Relaxed crystal structures

MnCo3 (P4/mmm), relaxed in r2SCAN:
{"group": "P4/mmm", "cell": {"a": 4.021, "c": 2.849}, "sites": [["Mn", "1a", 0, 0, 0], ["Co", "1c", 0.5, 0.5, 0], ["Co", "2e", 0, 0.5, 0.5]]}

MnCo3 (P4/mmm), relaxed in r2SCAN:
{"group": "P4/mmm", "cell": {"a": 2.833, "c": 5.775}, "sites": [["Mn", "1a", 0, 0, 0], ["Co", "1b", 0, 0, 0.5], ["Co", "2h", 0.5, 0.5, 0.2647]]}

MnCo3 (P63/mmc), relaxed in r2SCAN:
{"group": "P6_3/mmc", "cell": {"a": 4.976, "c": 4.302}, "sites": [["Co", "6h", 0.8339, 0.6678, 0.25], ["Mn", "2c", "1/3", "2/3", 0.25]]}

MnCo3 (Cmcm), relaxed in r2SCAN:
{"group": "Cmcm", "cell": {"a": 5.7, "b": 8.028, "c": 4.032}, "sites": [["Mn", "4c", 0, 0.3771, 0.25], ["Co", "4c", 0, 0.8726, 0.25], ["Co", "8g", 0.2426, 0.124, 0.25]]}

MnCo3 (I4/mmm), relaxed in r2SCAN:
{"group": "I4/mmm", "cell": {"a": 4.019, "c": 11.407}, "sites": [["Mn", "4e", 0, 0, 0.1256], ["Co", "4e", 0, 0, 0.3763], ["Co", "4c", 0, 0.5, 0], ["Co", "4d", 0, 0.5, 0.25]]}
